Relaxed structures from a DFT study of Cu at the coincidence interface of Ru(0001) with β-Si3N4(0001)

They can include metastable forms and reference structures, such as a clean host or a free molecule. Learned potentials proposed many of the starting structures, and made any amorphous part.

A periodic cell (CuN96Ru149Si72), relaxed in r2SCAN with the first 67 atoms held:
318
Lattice="13.5215 0 0 -6.7608 11.71 0 0 0 24.551" pbc="T T T"
Ru 2.24 0.791 0.638
Ru 4.955 5.45 0.638
Ru -3.128 5.488 0.618
Ru -0.438 5.472 0.638
Ru 6.314 7.772 0.618
Ru -3.189 10.163 0.618
Ru 4.944 0.763 0.735
Ru -0.457 0.888 0.662
Ru -1.814 3.144 0.735
Ru 6.22 3.066 0.662
Ru 9.002 3.11 0.68
Ru 7.588 5.405 0.707
Ru -1.715 7.775 0.707
Ru 0.995 7.759 0.662
Ru 3.627 7.806 0.735
Ru -0.434 10.147 0.68
Ru -5.877 10.243 0.707
Ru 4.95 10.166 0.68
Ru 7.614 0.785 0.839
Ru 10.392 0.82 0.839
Ru 3.578 3.05 0.823
Ru 0.849 3.183 0.823
Ru 2.329 5.48 0.823
Ru -4.508 7.808 0.788
Ru 2.273 10.108 0.839
N 11.282 1.07 21.818
N 2.063 1.39 21.819
N 6.953 1.432 21.818
N 4.525 4.998 21.819
N 0.169 5.326 21.819
N 8.827 5.316 21.804
N -2.257 8.893 21.804
N 2.044 9.211 21.818
N 6.948 9.215 21.804
Si 9.543 3.704 21.879
Si -1.563 5.524 21.944
Si 5.563 6.399 21.944
Si 5.194 9.401 21.879
Si -1.219 10.318 21.879
Si -4.003 11.5 21.944
N 4.497 0.027 22.009
Si 5.221 1.648 21.953
Si -1.186 2.462 21.953
N -2.228 3.9 22.009
Si 2.723 7.603 21.953
N 4.488 7.787 22.009
N 9.013 0.001 23.216
Si 10.805 0.17 23.215
Si 7.971 1.469 23.215
N 8.974 2.833 23.203
N 2.252 3.904 23.213
Si 8.375 6.158 23.232
N -4.508 7.808 23.184
Si -2.761 8.08 23.232
Si 7.904 9.185 23.232
Si 1.502 10.075 23.215
N -0.181 10.261 23.203
N 4.724 10.329 23.203
Si 1.597 2.174 23.281
Si 4.079 4.202 23.281
Si 1.082 5.337 23.281
N -0.166 2.264 23.372
N 4.882 2.631 23.372
N -2.109 6.414 23.38
N 6.606 6.427 23.38
N 2.041 6.818 23.372
N -4.501 10.583 23.38
Ru 10.338 3.921 2.736
Ru 4.983 8.601 2.736
Ru -1.805 10.899 2.737
Ru 0.915 1.54 2.774
Ru 3.595 1.507 2.807
Ru 6.288 1.568 2.788
Ru 11.733 1.575 2.785
Ru -0.494 3.939 2.814
Ru 2.253 3.905 2.82
Ru 4.965 3.924 2.781
Ru 7.648 3.89 2.764
Ru -1.829 6.234 2.84
Ru 0.876 6.244 2.777
Ru 9.01 6.201 2.758
Ru 3.653 6.263 2.812
Ru 6.31 6.269 2.844
Ru -3.118 8.608 2.757
Ru -0.433 8.587 2.765
Ru 2.256 8.566 2.787
Ru 7.623 8.611 2.757
Ru -4.489 10.916 2.843
Ru 6.298 10.946 2.765
Ru 8.991 1.581 2.862
Ru 0.892 10.901 2.864
Ru 3.632 10.938 2.863
Ru 2.245 0.774 4.909
Ru 4.956 0.77 4.936
Ru 7.641 0.777 4.933
Ru 10.361 0.788 4.931
Ru 13.063 0.777 4.931
Ru 0.882 3.114 4.92
Ru 3.612 3.114 4.929
Ru 6.303 3.117 4.928
Ru 9.007 3.14 4.922
Ru 11.7 3.12 4.931
Ru -0.46 5.469 4.912
Ru 2.246 5.475 4.936
Ru 4.957 5.461 4.913
Ru 7.66 5.454 4.906
Ru 10.352 5.453 4.924
Ru -1.806 7.815 4.902
Ru 0.898 7.805 4.927
Ru 3.603 7.813 4.937
Ru 6.298 7.816 4.924
Ru 9.009 7.805 4.906
Ru -3.148 10.145 4.921
Ru -0.476 10.139 4.926
Ru 2.256 10.133 4.934
Ru 4.968 10.132 4.925
Ru 7.646 10.147 4.906
Ru 2.248 3.903 7.044
Ru 9.013 6.258 7.047
Ru -3.177 8.582 7.048
Ru 7.667 8.572 7.045
Ru 11.729 1.529 7.069
Ru 0.896 1.553 7.073
Ru 3.605 1.581 7.101
Ru 6.307 1.581 7.094
Ru 9.012 1.558 7.087
Ru -0.443 3.891 7.09
Ru 4.945 3.897 7.093
Ru 7.663 3.897 7.068
Ru 10.36 3.887 7.067
Ru 0.899 6.242 7.09
Ru 3.576 6.234 7.102
Ru 6.309 6.237 7.084
Ru -1.809 6.257 7.08
Ru -0.459 8.594 7.072
Ru 2.227 8.573 7.094
Ru 4.934 8.583 7.074
Ru -4.52 10.927 7.083
Ru -1.804 10.942 7.072
Ru 0.892 10.93 7.088
Ru 3.597 10.918 7.09
Ru 6.296 10.92 7.072
Ru -1.766 3.067 9.137
Ru 10.344 5.469 9.145
Ru 2.239 0.807 9.164
Ru 4.955 0.849 9.215
Ru 7.658 0.788 9.215
Ru 10.367 0.76 9.215
Ru 0.884 3.087 9.203
Ru 9.006 3.103 9.205
Ru -0.442 5.44 9.163
Ru 4.924 5.446 9.167
Ru 7.722 5.451 9.156
Ru 0.845 7.794 9.248
Ru 3.527 7.766 9.217
Ru 6.312 7.809 9.151
Ru 9.003 7.803 9.229
Ru -1.839 7.873 9.15
Ru -3.17 10.132 9.156
Ru 2.232 10.132 9.222
Ru 4.937 10.144 9.214
Ru 7.615 10.091 9.152
Ru -0.452 10.157 9.211
Ru 13.082 0.746 9.255
Ru 3.622 3.137 9.272
Ru 6.318 3.162 9.252
Ru 2.197 5.478 9.281
Ru -1.857 6.292 11.11
Ru 6.358 6.255 11.112
Ru -4.537 10.902 11.114
Ru 10.529 3.908 11.196
Ru 4.893 8.458 11.223
Ru -1.883 11.03 11.219
Ru 11.719 1.414 11.303
Ru 9.033 1.5 11.266
Ru 6.429 1.639 11.287
Cu -0.392 3.797 11.294
Ru 2.224 3.89 11.26
Ru 7.714 3.988 11.321
Ru 9.041 6.191 11.313
Ru -3.129 8.621 11.309
Ru -0.565 8.575 11.332
Ru 2.108 8.622 11.292
Ru 7.595 8.581 11.309
Ru 6.371 10.84 11.331
Ru 3.544 10.93 11.268
Ru 0.929 10.972 11.265
Ru 0.956 1.494 11.373
Ru 3.546 1.654 11.389
Ru 4.949 3.982 11.352
Ru 3.526 6.143 11.407
Ru 0.794 6.186 11.386
N 2.118 1.405 13.222
N 4.508 5.039 13.222
N 8.71 5.282 13.228
N -2.138 8.765 13.222
N 7.018 9.372 13.224
N 11.295 1.21 13.334
N 6.828 1.393 13.321
Si 5.117 1.556 13.328
Si -1.196 2.57 13.321
Si 9.445 3.73 13.3
N -2.297 3.979 13.317
N 0.211 5.462 13.29
Si -1.511 5.608 13.281
Si 5.642 6.385 13.284
Si 2.89 7.56 13.348
N 2.157 9.112 13.327
Si 5.309 9.541 13.312
Si -1.145 10.166 13.313
Si -4.039 11.458 13.284
N 4.653 7.89 13.362
N -2.243 11.567 13.358
N 2.259 3.926 14.533
N 9.018 0.001 14.557
Si 10.767 0.251 14.637
Si 7.935 1.402 14.621
Si 1.587 2.314 14.62
Si 3.995 4.126 14.622
Si 8.3 6.204 14.637
N -4.495 7.81 14.574
Si -2.74 7.967 14.637
Si 8.009 9.249 14.638
Si 1.605 10.065 14.632
N -0.161 2.519 14.712
N 4.675 2.5 14.722
N 8.971 2.836 14.695
Si 1.233 5.354 14.652
N -2.045 6.384 14.744
N 6.574 6.378 14.743
N -0.149 10.227 14.71
N 4.756 10.367 14.712
N -4.502 10.656 14.745
N 2.33 6.716 14.756
N 4.529 0.009 16.11
N 11.28 1.06 16.116
N 2.035 1.441 16.097
N 6.987 1.441 16.108
Si 5.234 1.632 16.14
Si -1.194 2.479 16.136
Si 9.515 3.716 16.115
N -2.242 3.899 16.106
N 4.527 4.944 16.1
N 8.794 5.331 16.093
N 0.242 5.358 16.116
Si -1.521 5.516 16.143
Si 5.556 6.385 16.145
N 4.529 7.826 16.126
N -2.236 8.847 16.089
N 2.056 9.238 16.122
N 7.001 9.255 16.089
Si 5.245 9.444 16.122
Si -1.194 10.277 16.119
Si -3.993 11.54 16.144
Si 2.776 7.63 16.163
N 9.023 0.007 17.532
Si 10.781 0.2 17.541
Si 7.977 1.433 17.537
Si 1.549 2.295 17.539
N 2.264 3.911 17.527
Si 4.021 4.098 17.539
Si 8.308 6.194 17.53
N -4.498 7.811 17.519
Si -2.741 7.996 17.527
Si 7.986 9.241 17.528
Si 1.551 10.099 17.543
N -0.211 2.464 17.578
N 4.75 2.489 17.58
N 9.008 2.872 17.551
Si 1.223 5.34 17.551
N -2.009 6.384 17.578
N 6.546 6.364 17.582
N 2.257 6.775 17.593
N -0.212 10.267 17.556
N 4.756 10.3 17.556
N -4.509 10.685 17.577
N 4.51 0.006 19.029
N 11.293 1.04 18.983
N 2.022 1.427 18.983
N 6.987 1.456 18.978
Si 5.226 1.624 19.025
Si -1.201 2.48 19.024
Si 9.52 3.718 18.989
N -2.244 3.908 19.028
N 4.528 4.943 18.985
N 8.784 5.328 18.969
N 0.229 5.355 18.989
Si -1.532 5.524 19.023
Si 5.556 6.382 19.024
Si 2.756 7.621 19.035
N 4.515 7.809 19.035
N -2.234 8.845 18.967
N 2.02 9.23 18.985
N 6.991 9.258 18.965
Si 5.229 9.426 18.99
Si -1.208 10.288 18.989
Si -4.006 11.527 19.023
N 9.016 0.004 20.441
Si 10.779 0.183 20.407
Si 7.978 1.44 20.408
Si 1.541 2.289 20.419
N 9.021 2.869 20.418
N 2.256 3.906 20.444
Si 4.015 4.096 20.417
Si 1.212 5.333 20.422
Si 8.3 6.197 20.397
N -4.505 7.809 20.418
Si -2.75 7.994 20.396
Si 7.978 9.236 20.398
Si 1.53 10.097 20.41
N -0.229 10.284 20.421
N 4.737 10.277 20.42
N -0.214 2.465 20.471
N 4.739 2.487 20.469
N -2.028 6.384 20.467
N 6.544 6.376 20.469
N 2.243 6.765 20.474
N -4.51 10.668 20.466

A periodic cell (CuN96Ru149Si72), relaxed in r2SCAN with the first 67 atoms held:
318
Lattice="13.5215 0 0 -6.7608 11.71 0 0 0 24.551" pbc="T T T"
Ru 2.24 0.791 0.638
Ru 4.955 5.45 0.638
Ru -3.128 5.488 0.618
Ru -0.438 5.472 0.638
Ru 6.314 7.772 0.618
Ru -3.189 10.163 0.618
Ru 4.944 0.763 0.735
Ru -0.457 0.888 0.662
Ru -1.814 3.144 0.735
Ru 6.22 3.066 0.662
Ru 9.002 3.11 0.68
Ru 7.588 5.405 0.707
Ru -1.715 7.775 0.707
Ru 0.995 7.759 0.662
Ru 3.627 7.806 0.735
Ru -0.434 10.147 0.68
Ru -5.877 10.243 0.707
Ru 4.95 10.166 0.68
Ru 7.614 0.785 0.839
Ru 10.392 0.82 0.839
Ru 3.578 3.05 0.823
Ru 0.849 3.183 0.823
Ru 2.329 5.48 0.823
Ru -4.508 7.808 0.788
Ru 2.273 10.108 0.839
N 11.282 1.07 21.818
N 2.063 1.39 21.819
N 6.953 1.432 21.818
N 4.525 4.998 21.819
N 0.169 5.326 21.819
N 8.827 5.316 21.804
N -2.257 8.893 21.804
N 2.044 9.211 21.818
N 6.948 9.215 21.804
Si 9.543 3.704 21.879
Si -1.563 5.524 21.944
Si 5.563 6.399 21.944
Si 5.194 9.401 21.879
Si -1.219 10.318 21.879
Si -4.003 11.5 21.944
N 4.497 0.027 22.009
Si 5.221 1.648 21.953
Si -1.186 2.462 21.953
N -2.228 3.9 22.009
Si 2.723 7.603 21.953
N 4.488 7.787 22.009
N 9.013 0.001 23.216
Si 10.805 0.17 23.215
Si 7.971 1.469 23.215
N 8.974 2.833 23.203
N 2.252 3.904 23.213
Si 8.375 6.158 23.232
N -4.508 7.808 23.184
Si -2.761 8.08 23.232
Si 7.904 9.185 23.232
Si 1.502 10.075 23.215
N -0.181 10.261 23.203
N 4.724 10.329 23.203
Si 1.597 2.174 23.281
Si 4.079 4.202 23.281
Si 1.082 5.337 23.281
N -0.166 2.264 23.372
N 4.882 2.631 23.372
N -2.109 6.414 23.38
N 6.606 6.427 23.38
N 2.041 6.818 23.372
N -4.501 10.583 23.38
Ru 10.34 3.92 2.739
Ru 4.984 8.601 2.736
Ru -1.805 10.9 2.738
Ru 0.914 1.541 2.779
Ru 3.595 1.508 2.808
Ru 6.289 1.571 2.791
Ru 11.733 1.577 2.79
Ru -0.494 3.938 2.808
Ru 2.253 3.904 2.821
Ru 4.968 3.925 2.78
Ru 7.65 3.889 2.761
Ru -1.828 6.235 2.846
Ru 0.877 6.244 2.781
Ru 9.01 6.202 2.756
Ru 3.657 6.264 2.807
Ru -3.118 8.607 2.759
Ru -0.432 8.587 2.765
Ru 2.259 8.566 2.789
Ru 7.624 8.612 2.756
Ru -4.488 10.915 2.846
Ru 6.299 10.946 2.765
Ru 8.993 1.581 2.865
Ru 6.313 6.269 2.855
Ru 0.894 10.902 2.865
Ru 3.633 10.938 2.865
Ru 2.247 0.775 4.912
Ru 4.959 0.771 4.938
Ru 7.644 0.778 4.937
Ru 10.367 0.791 4.938
Ru 13.064 0.779 4.929
Ru 0.884 3.113 4.926
Ru 3.614 3.111 4.929
Ru 6.307 3.118 4.94
Ru 9.012 3.14 4.926
Ru 11.704 3.119 4.938
Ru -0.457 5.467 4.911
Ru 2.249 5.478 4.929
Ru 4.96 5.461 4.915
Ru 7.66 5.454 4.91
Ru 10.352 5.452 4.926
Ru -1.804 7.814 4.907
Ru 0.9 7.804 4.93
Ru 3.606 7.812 4.947
Ru 6.3 7.816 4.923
Ru 9.01 7.803 4.92
Ru -3.147 10.143 4.924
Ru -0.473 10.139 4.926
Ru 2.26 10.133 4.937
Ru 4.97 10.133 4.927
Ru 7.648 10.146 4.908
Ru 2.248 3.9 7.047
Ru 9.013 6.255 7.043
Ru 7.666 8.573 7.042
Ru 11.734 1.544 7.094
Ru 0.898 1.563 7.094
Ru 3.605 1.579 7.097
Ru 6.311 1.585 7.099
Ru 9.019 1.562 7.096
Ru -0.439 3.887 7.094
Ru 4.95 3.898 7.089
Ru 7.671 3.901 7.068
Ru 10.37 3.883 7.079
Ru 0.901 6.24 7.093
Ru 3.583 6.24 7.09
Ru 6.311 6.239 7.096
Ru -1.808 6.251 7.083
Ru -3.176 8.581 7.056
Ru -0.455 8.596 7.066
Ru 2.235 8.575 7.099
Ru 4.943 8.586 7.077
Ru -4.518 10.925 7.086
Ru -1.796 10.941 7.072
Ru 0.895 10.932 7.088
Ru 3.603 10.92 7.095
Ru 6.298 10.921 7.075
Ru 2.25 0.796 9.171
Ru 7.664 0.792 9.215
Ru 10.37 0.761 9.23
Ru 4.958 0.852 9.213
Ru -1.746 3.072 9.213
Ru 9.01 3.116 9.215
Ru -0.443 5.455 9.168
Ru 4.943 5.457 9.156
Ru 7.694 5.472 9.171
Ru 10.341 5.464 9.15
Ru 0.85 7.798 9.247
Ru 3.539 7.761 9.221
Ru 6.326 7.793 9.152
Ru 9.003 7.796 9.238
Ru -1.829 7.864 9.151
Ru -3.158 10.132 9.151
Ru 2.235 10.14 9.217
Ru 4.946 10.137 9.221
Ru 7.616 10.086 9.156
Ru -0.447 10.156 9.212
Ru 13.09 0.738 9.253
Ru 0.895 3.082 9.262
Ru 3.631 3.14 9.26
Ru 6.322 3.171 9.254
Ru 2.217 5.475 9.259
Ru -1.873 6.288 11.117
Ru -4.529 10.849 11.12
Ru 10.506 3.902 11.222
Cu 6.384 6.267 11.183
Ru 4.909 8.432 11.227
Ru -1.883 11.038 11.219
Ru 11.723 1.412 11.294
Ru 9.027 1.535 11.266
Ru 6.424 1.64 11.284
Ru 2.241 3.895 11.255
Ru 7.695 3.995 11.334
Ru 9.059 6.192 11.317
Ru -3.116 8.64 11.314
Ru -0.553 8.572 11.326
Ru 2.117 8.643 11.286
Ru 7.625 8.598 11.316
Ru 6.378 10.849 11.341
Ru 3.56 10.897 11.274
Ru 0.934 10.981 11.271
Ru 0.979 1.499 11.36
Ru 3.587 1.686 11.381
Ru -0.349 3.886 11.382
Ru 4.971 3.986 11.351
Ru 0.832 6.208 11.353
Ru 3.507 6.163 11.376
N 2.111 1.398 13.223
N 4.53 5.048 13.206
N 0.156 5.297 13.222
N 8.669 5.287 13.214
N -2.139 8.773 13.225
N 7.006 9.372 13.23
N 11.326 1.221 13.331
N 6.824 1.379 13.32
Si 5.115 1.552 13.329
Si -1.202 2.619 13.332
Si 9.383 3.723 13.307
Si -1.576 5.595 13.281
Si 5.615 6.414 13.258
Si 2.863 7.561 13.325
N 2.172 9.134 13.319
Si 5.3 9.555 13.303
Si -1.144 10.171 13.308
Si -4.045 11.456 13.279
N 11.145 3.983 13.357
N 4.636 7.897 13.357
N -2.249 11.568 13.355
N 2.269 3.916 14.508
N 9.023 0.009 14.552
Si 10.774 0.265 14.629
Si 7.923 1.394 14.625
Si 1.58 2.305 14.618
Si 4.006 4.128 14.607
Si 1.209 5.308 14.615
Si 8.289 6.213 14.628
N -4.5 7.814 14.572
Si -2.744 7.978 14.637
Si 8 9.252 14.639
Si 1.607 10.076 14.626
N -0.165 2.531 14.728
N 4.681 2.503 14.719
N 8.938 2.835 14.706
N -2.038 6.397 14.744
N 6.561 6.397 14.708
N 2.272 6.711 14.722
N -0.149 10.233 14.706
N 4.751 10.375 14.709
N -4.508 10.656 14.745
N 4.524 0.01 16.108
N 11.275 1.065 16.117
N 2.031 1.441 16.097
N 6.978 1.43 16.112
Si 5.229 1.631 16.14
Si -1.198 2.481 16.143
Si 9.502 3.716 16.115
N -2.253 3.9 16.11
N 4.522 4.948 16.087
N 0.235 5.346 16.094
N 8.782 5.335 16.082
Si -1.528 5.514 16.142
Si 5.545 6.392 16.126
Si 2.749 7.622 16.141
N 4.507 7.823 16.103
N -2.239 8.852 16.09
N 2.047 9.237 16.114
N 6.99 9.251 16.09
Si 5.232 9.444 16.115
Si -1.196 10.281 16.116
Si -3.998 11.539 16.142
N 9.019 0.006 17.529
Si 10.777 0.2 17.538
Si 7.972 1.431 17.537
Si 1.545 2.295 17.538
N 2.26 3.911 17.516
Si 4.017 4.1 17.531
Si 1.216 5.337 17.536
Si 8.301 6.197 17.523
N -4.502 7.812 17.515
Si -2.744 7.999 17.526
Si 7.979 9.242 17.527
Si 1.547 10.097 17.538
N -0.214 2.466 17.583
N 4.747 2.491 17.577
N 8.999 2.873 17.551
N -2.011 6.386 17.576
N 6.538 6.369 17.564
N 2.245 6.774 17.578
N -0.216 10.267 17.554
N 4.749 10.298 17.553
N -4.515 10.685 17.576
N 4.507 0.007 19.027
N 11.29 1.039 18.982
N 2.021 1.428 18.982
N 6.984 1.455 18.979
Si 5.223 1.625 19.024
Si -1.205 2.48 19.027
Si 9.515 3.719 18.988
N -2.248 3.908 19.028
N 4.525 4.944 18.978
N 8.777 5.33 18.963
N 0.226 5.353 18.98
Si -1.534 5.523 19.021
Si 5.552 6.383 19.014
Si 2.751 7.619 19.026
N 4.51 7.808 19.024
N -2.236 8.845 18.967
N 2.016 9.228 18.981
N 6.987 9.257 18.965
Si 5.224 9.425 18.988
Si -1.21 10.289 18.988
Si -4.009 11.527 19.022
N 9.015 0.003 20.439
Si 10.778 0.183 20.407
Si 7.977 1.439 20.408
Si 1.541 2.289 20.418
N 9.019 2.87 20.418
N 2.255 3.907 20.439
Si 4.013 4.098 20.415
Si 1.21 5.334 20.418
Si 8.298 6.197 20.395
N -4.506 7.809 20.416
Si -2.751 7.995 20.396
Si 7.977 9.237 20.397
Si 1.529 10.095 20.408
N -0.23 10.283 20.42
N 4.734 10.275 20.419
N -0.215 2.465 20.471
N 4.738 2.489 20.469
N -2.028 6.384 20.465
N 6.541 6.376 20.463
N 2.241 6.765 20.469
N -4.511 10.669 20.465

A periodic cell (CuN96Ru149Si72), relaxed in r2SCAN with the first 67 atoms held:
318
Lattice="13.5215 0 0 -6.7608 11.71 0 0 0 24.551" pbc="T T T"
Ru 2.24 0.791 0.638
Ru 4.955 5.45 0.638
Ru -3.128 5.488 0.618
Ru -0.438 5.472 0.638
Ru 6.314 7.772 0.618
Ru -3.189 10.163 0.618
Ru 4.944 0.763 0.735
Ru -0.457 0.888 0.662
Ru -1.814 3.144 0.735
Ru 6.22 3.066 0.662
Ru 9.002 3.11 0.68
Ru 7.588 5.405 0.707
Ru -1.715 7.775 0.707
Ru 0.995 7.759 0.662
Ru 3.627 7.806 0.735
Ru -0.434 10.147 0.68
Ru -5.877 10.243 0.707
Ru 4.95 10.166 0.68
Ru 7.614 0.785 0.839
Ru 10.392 0.82 0.839
Ru 3.578 3.05 0.823
Ru 0.849 3.183 0.823
Ru 2.329 5.48 0.823
Ru -4.508 7.808 0.788
Ru 2.273 10.108 0.839
N 11.282 1.07 21.818
N 2.063 1.39 21.819
N 6.953 1.432 21.818
N 4.525 4.998 21.819
N 0.169 5.326 21.819
N 8.827 5.316 21.804
N -2.257 8.893 21.804
N 2.044 9.211 21.818
N 6.948 9.215 21.804
Si 9.543 3.704 21.879
Si -1.563 5.524 21.944
Si 5.563 6.399 21.944
Si 5.194 9.401 21.879
Si -1.219 10.318 21.879
Si -4.003 11.5 21.944
N 4.497 0.027 22.009
Si 5.221 1.648 21.953
Si -1.186 2.462 21.953
N -2.228 3.9 22.009
Si 2.723 7.603 21.953
N 4.488 7.787 22.009
N 9.013 0.001 23.216
Si 10.805 0.17 23.215
Si 7.971 1.469 23.215
N 8.974 2.833 23.203
N 2.252 3.904 23.213
Si 8.375 6.158 23.232
N -4.508 7.808 23.184
Si -2.761 8.08 23.232
Si 7.904 9.185 23.232
Si 1.502 10.075 23.215
N -0.181 10.261 23.203
N 4.724 10.329 23.203
Si 1.597 2.174 23.281
Si 4.079 4.202 23.281
Si 1.082 5.337 23.281
N -0.166 2.264 23.372
N 4.882 2.631 23.372
N -2.109 6.414 23.38
N 6.606 6.427 23.38
N 2.041 6.818 23.372
N -4.501 10.583 23.38
Ru 10.343 3.922 2.737
Ru 4.984 8.603 2.745
Ru -1.802 10.902 2.737
Ru 0.917 1.544 2.781
Ru 3.599 1.511 2.809
Ru 6.293 1.571 2.789
Ru 11.737 1.58 2.788
Ru -0.491 3.941 2.809
Ru 2.256 3.906 2.821
Ru 4.971 3.929 2.782
Ru 7.652 3.892 2.765
Ru -1.823 6.237 2.845
Ru 0.881 6.246 2.78
Ru 9.015 6.203 2.758
Ru 3.661 6.265 2.806
Ru 6.316 6.273 2.844
Ru -3.114 8.61 2.76
Ru -0.429 8.59 2.765
Ru 2.26 8.568 2.786
Ru 7.628 8.617 2.756
Ru -4.487 10.918 2.846
Ru 6.304 10.948 2.761
Ru 8.996 1.584 2.866
Ru 0.899 10.904 2.866
Ru 3.634 10.943 2.863
Ru -0.449 0.787 4.929
Ru 2.254 0.781 4.914
Ru 4.965 0.776 4.937
Ru 7.652 0.782 4.938
Ru 10.373 0.799 4.936
Ru 0.892 3.121 4.928
Ru 3.621 3.121 4.932
Ru 6.313 3.124 4.932
Ru 9.02 3.147 4.924
Ru 11.713 3.124 4.937
Ru -0.449 5.472 4.912
Ru 2.257 5.48 4.93
Ru 4.966 5.467 4.922
Ru 7.67 5.458 4.908
Ru 10.362 5.457 4.925
Ru -4.503 7.809 4.906
Ru -1.796 7.818 4.904
Ru 0.904 7.809 4.927
Ru 3.612 7.82 4.935
Ru 6.307 7.822 4.924
Ru -0.467 10.145 4.927
Ru 2.265 10.139 4.945
Ru 4.977 10.139 4.922
Ru -3.14 10.151 4.924
Ru 7.656 10.153 4.92
Ru -3.165 8.59 7.045
Ru 7.685 8.583 7.032
Ru 0.907 1.574 7.098
Ru 3.619 1.59 7.098
Ru 6.321 1.589 7.094
Ru 9.03 1.568 7.095
Ru 11.747 1.556 7.101
Ru -0.427 3.895 7.096
Ru 2.262 3.912 7.051
Ru 4.962 3.911 7.097
Ru 7.68 3.905 7.071
Ru 10.383 3.89 7.073
Ru 0.917 6.25 7.096
Ru 3.597 6.244 7.09
Ru 6.327 6.242 7.085
Ru -1.79 6.259 7.082
Ru 9.029 6.264 7.052
Ru -0.445 8.604 7.066
Ru 2.239 8.586 7.087
Ru 4.945 8.592 7.078
Ru -4.507 10.933 7.09
Ru 0.907 10.939 7.093
Ru 3.61 10.936 7.09
Ru 6.312 10.932 7.061
Ru -1.787 10.952 7.073
Ru -3.155 5.471 9.149
Ru 6.319 7.843 9.134
Ru 2.259 0.818 9.162
Ru 7.674 0.802 9.22
Ru 10.389 0.779 9.216
Ru 4.974 0.863 9.216
Ru -1.73 3.086 9.216
Ru 9.023 3.117 9.215
Ru 6.34 3.173 9.25
Ru -0.417 5.46 9.165
Ru 4.944 5.469 9.175
Ru 7.744 5.456 9.151
Ru -4.499 7.807 9.224
Ru 0.863 7.809 9.241
Ru 3.558 7.794 9.207
Ru -1.821 7.876 9.15
Ru -3.143 10.14 9.152
Ru 2.251 10.147 9.228
Ru 4.959 10.136 9.185
Ru 7.623 10.097 9.17
Ru -0.44 10.165 9.213
Ru -0.416 0.743 9.253
Ru 0.916 3.1 9.273
Ru 3.646 3.152 9.27
Ru 2.244 5.504 9.278
Ru -1.83 6.284 11.11
Ru 6.38 6.287 11.107
Ru -4.504 10.896 11.104
Ru 10.511 3.913 11.222
Cu 4.875 8.525 11.211
Ru -1.87 11.053 11.224
Ru 11.742 1.415 11.292
Ru 9.061 1.497 11.269
Ru 6.443 1.654 11.29
Ru 2.277 3.941 11.268
Ru 7.688 4.031 11.341
Ru 9.067 6.197 11.313
Ru -3.133 8.647 11.312
Ru -0.538 8.575 11.324
Ru 7.639 8.585 11.311
Ru 2.092 8.661 11.292
Ru 3.56 10.939 11.278
Ru 0.939 10.989 11.27
Ru 0.973 1.505 11.358
Ru 3.568 1.663 11.386
Ru -0.332 3.906 11.39
Ru 4.991 4.009 11.361
Ru 0.827 6.233 11.368
Ru 3.562 6.179 11.421
Ru 6.386 10.831 11.367
N 2.102 1.389 13.221
N 4.514 5.021 13.217
N 0.144 5.292 13.224
N 8.662 5.285 13.22
N -2.164 8.768 13.226
N 6.978 9.35 13.207
N 11.302 1.212 13.32
N 6.815 1.378 13.322
Si 5.106 1.544 13.329
Si -1.219 2.612 13.327
Si 9.369 3.718 13.304
Si -1.591 5.588 13.283
Si 5.636 6.384 13.278
Si 2.835 7.548 13.333
N 4.6 7.847 13.328
N 2.152 9.121 13.32
Si 5.255 9.521 13.263
Si -1.156 10.156 13.31
Si -4.049 11.449 13.281
N 11.131 3.976 13.357
N -2.254 11.559 13.361
N 2.251 3.904 14.516
Si 10.765 0.244 14.621
Si 7.914 1.387 14.628
Si 1.565 2.294 14.615
Si 3.988 4.111 14.617
Si 1.194 5.297 14.621
Si 8.274 6.204 14.636
N 9.003 7.807 14.57
Si -2.764 7.972 14.639
Si 7.975 9.242 14.626
Si 1.594 10.067 14.63
N 2.25 11.708 14.553
N -0.181 2.518 14.72
N 4.666 2.489 14.723
N 8.927 2.829 14.705
N -2.054 6.39 14.746
N 6.551 6.383 14.745
N 2.252 6.7 14.73
N -0.162 10.221 14.708
N 4.733 10.345 14.69
N -4.528 10.646 14.737
N 4.51 -0.001 16.108
N 11.269 1.047 16.108
N 2.017 1.43 16.094
N 6.968 1.421 16.114
Si 5.217 1.62 16.142
Si -1.21 2.469 16.139
Si 9.493 3.709 16.115
N 11.259 3.889 16.109
N 4.506 4.937 16.094
N 0.22 5.335 16.099
N 8.778 5.328 16.088
Si -1.542 5.506 16.144
Si 5.531 6.38 16.142
Si 2.738 7.613 16.145
N 4.494 7.812 16.109
N -2.253 8.844 16.09
N 2.037 9.229 16.115
N 6.976 9.245 16.084
Si 5.218 9.432 16.107
Si -1.208 10.272 16.117
Si -4.012 11.528 16.139
N 9.011 -0.001 17.53
Si 10.769 0.19 17.535
Si 7.964 1.424 17.538
Si 1.534 2.286 17.536
N 2.249 3.902 17.519
Si 4.006 4.091 17.537
Si 1.206 5.329 17.539
Si 8.292 6.19 17.526
N 9.009 7.805 17.515
Si -2.755 7.992 17.528
Si 7.967 9.235 17.522
Si 1.538 10.091 17.539
N 4.74 10.289 17.548
N -0.224 2.457 17.578
N 4.737 2.482 17.58
N 8.992 2.865 17.552
N -2.02 6.379 17.578
N 6.528 6.36 17.576
N 2.234 6.766 17.583
N -0.225 10.26 17.553
N -4.525 10.677 17.574
N 4.501 0.002 19.027
N 11.284 1.034 18.978
N 2.014 1.422 18.981
N 6.978 1.45 18.981
Si 5.217 1.619 19.026
Si -1.211 2.474 19.025
Si 9.51 3.714 18.988
N -2.254 3.904 19.027
N 4.517 4.938 18.981
N 0.219 5.348 18.983
N 8.773 5.325 18.965
Si -1.541 5.519 19.023
Si 5.545 6.378 19.021
Si 2.744 7.614 19.027
N 4.503 7.803 19.027
N -2.243 8.841 18.966
N 2.01 9.224 18.981
N 6.981 9.253 18.964
Si 5.217 9.42 18.985
Si -1.216 10.284 18.989
Si -4.016 11.522 19.02
N 9.012 0 20.439
Si 10.775 0.181 20.407
Si 7.975 1.437 20.407
Si 1.537 2.285 20.417
N 9.017 2.867 20.419
N 2.251 3.904 20.441
Si 4.01 4.094 20.418
Si 1.207 5.331 20.418
Si 8.295 6.194 20.396
N 9.012 7.807 20.416
Si -2.755 7.993 20.397
Si 7.973 9.235 20.395
Si 1.526 10.094 20.408
N -0.233 10.281 20.419
N 4.732 10.273 20.417
N -0.219 2.462 20.469
N 4.734 2.486 20.47
N -2.032 6.382 20.466
N 6.538 6.373 20.465
N 2.238 6.763 20.471
N -4.515 10.666 20.465
